Relaxed structures from a DFT study of the etch step (*N)2(*NH)Si(NH2) + COF2(g) → (*N)2(*NH)SiF + NH2(COF)(g) (COF2 replacing NH2) on β-Si3N4(0001) with 6.0 NH2 and 6.0 NH per nm²

They can include metastable forms and reference structures, such as a clean host or a free molecule. Learned potentials proposed many of the starting structures, and made any amorphous part.

A slab (1 C, 2 F, 45 H, 69 N, 1 O and 45 Si atoms), relaxed in r2SCAN+rVV10 with the first 60 atoms held:
163
Lattice="13.1581 0 0 -6.5791 11.3953 0 0 0 25" pbc="T T F"
H 10.907 0.976 6
H 6.859 1.361 6
H 1.971 1.461 6
H 4.328 4.775 6
H 0.28 5.159 6
H 8.55 5.26 6
H -2.251 8.573 6
H 6.859 8.958 6
H 1.971 9.058 6
H 4.546 1.866 6.36
H -0.657 2.727 6.36
H 9.269 3.005 6.359
H -2.033 5.664 6.36
H 5.922 6.525 6.36
H 2.689 6.803 6.359
H 4.546 9.463 6.36
H -0.657 10.323 6.36
H -3.89 10.602 6.359
N 8.772 0 7.197
Si 10.487 0.212 7.197
Si 7.731 1.379 7.197
Si 1.52 2.207 7.197
N -0.203 2.392 7.197
N 4.609 2.426 7.197
N 8.752 2.779 7.197
N 2.193 3.798 7.197
Si 3.908 4.011 7.197
Si 1.152 5.177 7.197
Si 8.099 6.006 7.197
N -1.97 6.225 7.197
N 6.376 6.191 7.197
N 2.173 6.577 7.197
N -4.386 7.597 7.197
Si -2.672 7.809 7.197
Si 7.731 8.975 7.197
Si 1.52 9.804 7.197
N -0.203 9.989 7.197
N 4.609 10.023 7.197
N -4.406 10.375 7.197
N 4.386 0 8.649
N 10.985 1.02 8.649
N 1.97 1.372 8.649
N 6.783 1.406 8.649
Si 5.059 1.591 8.649
Si -1.152 2.42 8.649
Si 9.251 3.586 8.649
N -2.193 3.799 8.649
N 4.406 4.818 8.649
N 0.203 5.205 8.649
N 8.549 5.171 8.649
Si -1.52 5.389 8.649
Si 5.427 6.218 8.649
Si 2.672 7.384 8.649
N 4.386 7.597 8.649
N -2.173 8.617 8.649
N 1.97 8.969 8.649
N 6.782 9.003 8.649
Si 5.059 9.188 8.649
Si -1.152 10.017 8.649
Si -3.908 11.183 8.649
Si 10.493 0.199 10.101
Si 7.742 1.388 10.099
Si 1.505 2.207 10.104
N -0.219 2.39 10.095
N 4.616 2.415 10.094
N 8.759 2.792 10.094
N 2.192 3.797 10.13
Si 3.911 4.001 10.101
Si 1.159 5.188 10.102
Si 8.084 6.007 10.102
N -1.961 6.211 10.095
N 6.359 6.19 10.096
N 2.181 6.59 10.094
N -4.387 7.597 10.129
Si -2.666 7.796 10.101
Si 7.738 8.988 10.103
Si 1.506 9.804 10.102
N -0.219 9.989 10.095
N 4.617 10.009 10.094
N -4.398 10.391 10.096
N 2.194 11.393 10.127
Si 5.08 1.585 11.546
N 10.983 1.004 11.554
N 1.951 1.378 11.562
N 6.798 1.412 11.552
Si -1.166 2.406 11.555
Si 9.246 3.603 11.556
N -2.193 3.798 11.649
N 4.407 4.802 11.556
N 0.218 5.215 11.557
N 8.53 5.175 11.557
Si -1.502 5.384 11.557
Si 5.415 6.207 11.558
Si 2.666 7.399 11.556
N 4.386 7.597 11.649
N -2.171 8.6 11.555
N 1.95 8.971 11.555
N 6.795 9.02 11.558
Si 5.075 9.185 11.558
Si -1.163 10.003 11.555
Si -3.912 11.201 11.558
N 4.388 0.001 11.652
N -0.162 2.41 12.936
N 4.583 2.467 12.924
N 8.751 2.726 12.938
N 6.42 6.217 12.941
N -2.013 6.252 12.938
N 2.17 6.523 12.936
N -0.159 10.012 12.938
N 4.561 10.052 12.935
N -4.391 10.317 12.943
Si 10.472 0.227 13.019
Si 7.726 1.362 13.014
Si 1.528 2.216 13.029
Si 3.896 4.031 13.022
Si 1.142 5.16 13.025
Si 8.115 6.008 13.021
Si -2.683 7.82 13.016
Si 7.72 8.961 13.023
Si 1.537 9.801 13.02
N 2.196 3.798 13.183
N 8.77 7.598 13.18
N 2.187 11.392 13.179
H 9.509 2.672 13.619
H -0.515 3.061 13.637
H -2.421 5.62 13.625
H 2.917 6.496 13.628
H 6.081 6.895 13.624
H 4.173 9.42 13.634
H -3.608 10.216 13.591
H -0.508 10.675 13.627
H 4.378 1.828 13.681
H 1.866 0.377 14.432
N 10.904 1.136 14.421
N 6.729 1.315 14.436
N 4.337 4.91 14.437
N 0.146 5.085 14.427
N 8.682 5.18 14.427
N -2.247 8.731 14.423
N 6.724 8.901 14.433
N 2.093 8.973 14.429
H 11.89 1.31 14.55
N 1.907 1.389 14.507
H 6.196 2.151 14.631
H 8.388 4.224 14.562
H 5.307 5.139 14.595
H -0.513 5.828 14.6
H 1.773 8.027 14.58
H -1.265 8.915 14.566
H 6.097 9.678 14.583
H 2.757 1.661 14.98
H 10.507 0.775 15.278
H 7.247 1.036 15.26
H 3.85 4.669 15.287
H 0.593 4.761 15.272
H 8.625 5.713 15.283
H -2.691 8.416 15.275
H 7.239 8.707 15.281
H 2.071 9.515 15.281
F -0.036 2.484 16.42
O 0.076 0.275 16.64
C 0.556 1.344 16.722
F 1.699 1.632 17.321

A slab (1 C, 2 F, 45 H, 69 N, 1 O and 45 Si atoms), relaxed in r2SCAN+rVV10 with the first 60 atoms held:
163
Lattice="13.1581 0 0 -6.5791 11.3953 0 0 0 25" pbc="T T F"
H 10.907 0.976 6
H 6.859 1.361 6
H 1.971 1.461 6
H 4.328 4.775 6
H 0.28 5.159 6
H 8.55 5.26 6
H -2.251 8.573 6
H 6.859 8.958 6
H 1.971 9.058 6
H 4.546 1.866 6.36
H -0.657 2.727 6.36
H 9.269 3.005 6.359
H -2.033 5.664 6.36
H 5.922 6.525 6.36
H 2.689 6.803 6.359
H 4.546 9.463 6.36
H -0.657 10.323 6.36
H -3.89 10.602 6.359
N 8.772 0 7.197
Si 10.487 0.212 7.197
Si 7.731 1.379 7.197
Si 1.52 2.207 7.197
N -0.203 2.392 7.197
N 4.609 2.426 7.197
N 8.752 2.779 7.197
N 2.193 3.798 7.197
Si 3.908 4.011 7.197
Si 1.152 5.177 7.197
Si 8.099 6.006 7.197
N -1.97 6.225 7.197
N 6.376 6.191 7.197
N 2.173 6.577 7.197
N -4.386 7.597 7.197
Si -2.672 7.809 7.197
Si 7.731 8.975 7.197
Si 1.52 9.804 7.197
N -0.203 9.989 7.197
N 4.609 10.023 7.197
N -4.406 10.375 7.197
N 4.386 0 8.649
N 10.985 1.02 8.649
N 1.97 1.372 8.649
N 6.783 1.406 8.649
Si 5.059 1.591 8.649
Si -1.152 2.42 8.649
Si 9.251 3.586 8.649
N -2.193 3.799 8.649
N 4.406 4.818 8.649
N 0.203 5.205 8.649
N 8.549 5.171 8.649
Si -1.52 5.389 8.649
Si 5.427 6.218 8.649
Si 2.672 7.384 8.649
N 4.386 7.597 8.649
N -2.173 8.617 8.649
N 1.97 8.969 8.649
N 6.782 9.003 8.649
Si 5.059 9.188 8.649
Si -1.152 10.017 8.649
Si -3.908 11.183 8.649
N 8.773 0.001 10.127
Si 10.493 0.201 10.104
Si 7.74 1.39 10.103
Si 1.507 2.213 10.085
N -0.219 2.387 10.099
N 4.61 2.413 10.101
N 8.759 2.795 10.097
N 2.191 3.799 10.113
Si 3.911 4.006 10.102
Si 1.159 5.193 10.102
Si 8.085 6.006 10.103
N -1.963 6.209 10.097
N 6.361 6.193 10.095
N 2.181 6.593 10.096
N -4.387 7.597 10.128
Si -2.667 7.794 10.101
Si 7.736 8.983 10.102
Si 1.51 9.806 10.102
N -0.216 9.987 10.093
N 4.619 10.012 10.095
N -4.398 10.386 10.092
N 1.969 1.373 11.538
N 4.398 4.817 11.549
Si -3.902 11.188 11.547
N 10.984 1.004 11.559
N 6.798 1.409 11.562
Si 5.078 1.582 11.553
Si -1.166 2.403 11.562
Si 9.249 3.608 11.558
N 0.218 5.219 11.554
N 8.536 5.181 11.558
Si -1.497 5.387 11.562
Si 5.415 6.21 11.558
Si 2.668 7.402 11.561
N -2.174 8.6 11.554
N 1.954 8.978 11.555
N 6.797 9.025 11.559
Si 5.075 9.189 11.56
Si -1.159 9.996 11.551
N -2.188 11.387 11.643
N -2.188 3.798 11.656
N 4.388 7.602 11.652
Si 1.536 2.269 12.935
N -0.15 2.384 12.947
N 4.568 2.458 12.931
N 8.748 2.738 12.942
N 6.42 6.207 12.942
N -1.994 6.259 12.945
N 2.159 6.542 12.945
N -0.154 10.007 12.934
N 4.57 10.059 12.941
Si 10.479 0.233 13.033
Si 7.738 1.366 13.018
Si 3.909 4.037 13.023
Si 1.139 5.174 13.028
Si 8.118 6.011 13.025
Si -2.677 7.819 13.02
Si 7.719 8.964 13.025
Si 1.543 9.801 13.024
N -4.399 10.337 12.952
N 2.203 3.812 13.09
N -4.385 7.605 13.175
N 2.19 11.393 13.175
H 9.509 2.685 13.621
H 2.896 6.508 13.648
H 6.066 6.856 13.643
H 4.176 9.425 13.635
H -3.607 10.212 13.588
H -0.489 3.036 13.657
H -2.369 5.628 13.651
H -0.555 10.597 13.656
H 4.937 2.038 13.777
H 1.681 0.397 14.389
N 10.879 1.142 14.435
H 3.061 1.264 14.418
N 2.044 1.354 14.439
N 0.2 5.017 14.449
N 8.694 5.198 14.432
N -2.253 8.74 14.424
N 6.73 8.904 14.434
N 2.097 8.988 14.436
N 6.759 1.381 14.465
N 4.293 4.873 14.467
H 8.421 4.239 14.585
H 1.792 8.043 14.617
H -1.269 8.864 14.613
H 6.071 9.655 14.584
H 11.84 1.339 14.676
H 5.25 5.105 14.681
H -0.44 5.741 14.732
H 6.545 2.295 14.843
H 7.139 0.814 15.211
H 0.683 4.579 15.229
H 10.353 0.9 15.263
H 3.777 4.526 15.27
H 8.669 5.734 15.287
H -2.744 8.464 15.263
H 7.221 8.68 15.288
H 2.144 9.538 15.281
F 0.306 1.822 15.902
C 1.721 2.007 15.856
O 2.144 3.13 16.049
F 2.177 0.972 16.7

A molecule (1 C, 1 F, 2 H, 1 N and 1 O atoms), relaxed in r2SCAN+rVV10:
6
pbc="F F F"
N -0.548 -0.231 -0.384
H -1.196 0.383 -0.839
H -0.662 -1.225 -0.445
C 0.462 0.309 0.318
O 0.729 1.454 0.492
F 1.215 -0.691 0.857
